Relaxed surfaces of SrLu11Ir12 (P4/mmm)

Miller indices refer to the conventional cell with roughly a = 3.3 Å, c = 40.8 Å. A slab's termination, or an adsorbate's site, needn't be the most stable one. Unless it was free, the lattice is the bulk crystal's, which may come from another functional.

A (001) slab with Sr beyond the crystal's formula (Ir12Lu11Sr2), relaxed in r2SCAN:
25
Lattice="3.3078 0 0 0 3.3078 0 0 0 56.8123" pbc="T T F"
Sr 0 0 7.964
Ir 1.654 1.654 9.884
Lu 0 0 11.504
Ir 1.654 1.654 13.238
Lu 0 0 14.903
Ir 1.654 1.654 16.608
Lu 0 0 18.286
Ir 1.654 1.654 19.98
Lu 0 0 21.662
Ir 1.654 1.654 23.351
Lu 0 0 25.035
Ir 1.654 1.654 26.721
Lu 0 0 28.406
Ir 1.654 1.654 30.091
Lu 0 0 31.778
Ir 1.654 1.654 33.461
Lu 0 0 35.15
Ir 1.654 1.654 36.832
Lu 0 0 38.527
Ir 1.654 1.654 40.204
Lu 0 0 41.909
Ir 1.654 1.654 43.575
Lu 0 0 45.309
Ir 1.654 1.654 46.928
Sr 0 0 48.849

A (001) slab with Ir10Lu9Sr2 beyond the crystal's formula (Ir22Lu20Sr3), relaxed in r2SCAN:
45
Lattice="3.3078 0 0 0 3.3078 0 0 0 90.8373" pbc="T T F"
Sr 0 0 7.737
Ir 1.654 1.654 9.658
Lu 0 0 11.276
Ir 1.654 1.654 13.01
Lu 0 0 14.673
Ir 1.654 1.654 16.379
Lu 0 0 18.056
Ir 1.654 1.654 19.75
Lu 0 0 21.432
Ir 1.654 1.654 23.12
Lu 0 0 24.805
Ir 1.654 1.654 26.491
Lu 0 0 28.178
Ir 1.654 1.654 29.861
Lu 0 0 31.553
Ir 1.654 1.654 33.233
Lu 0 0 34.93
Ir 1.654 1.654 36.605
Lu 0 0 38.315
Ir 1.654 1.654 39.97
Lu 0 0 41.72
Ir 1.654 1.654 43.271
Sr 0 0 45.419
Ir 1.654 1.654 47.566
Lu 0 0 49.117
Ir 1.654 1.654 50.867
Lu 0 0 52.522
Ir 1.654 1.654 54.233
Lu 0 0 55.907
Ir 1.654 1.654 57.604
Lu 0 0 59.285
Ir 1.654 1.654 60.976
Lu 0 0 62.659
Ir 1.654 1.654 64.347
Lu 0 0 66.032
Ir 1.654 1.654 67.717
Lu 0 0 69.405
Ir 1.654 1.654 71.087
Lu 0 0 72.781
Ir 1.654 1.654 74.458
Lu 0 0 76.165
Ir 1.654 1.654 77.828
Lu 0 0 79.562
Ir 1.654 1.654 81.179
Sr 0 0 83.1
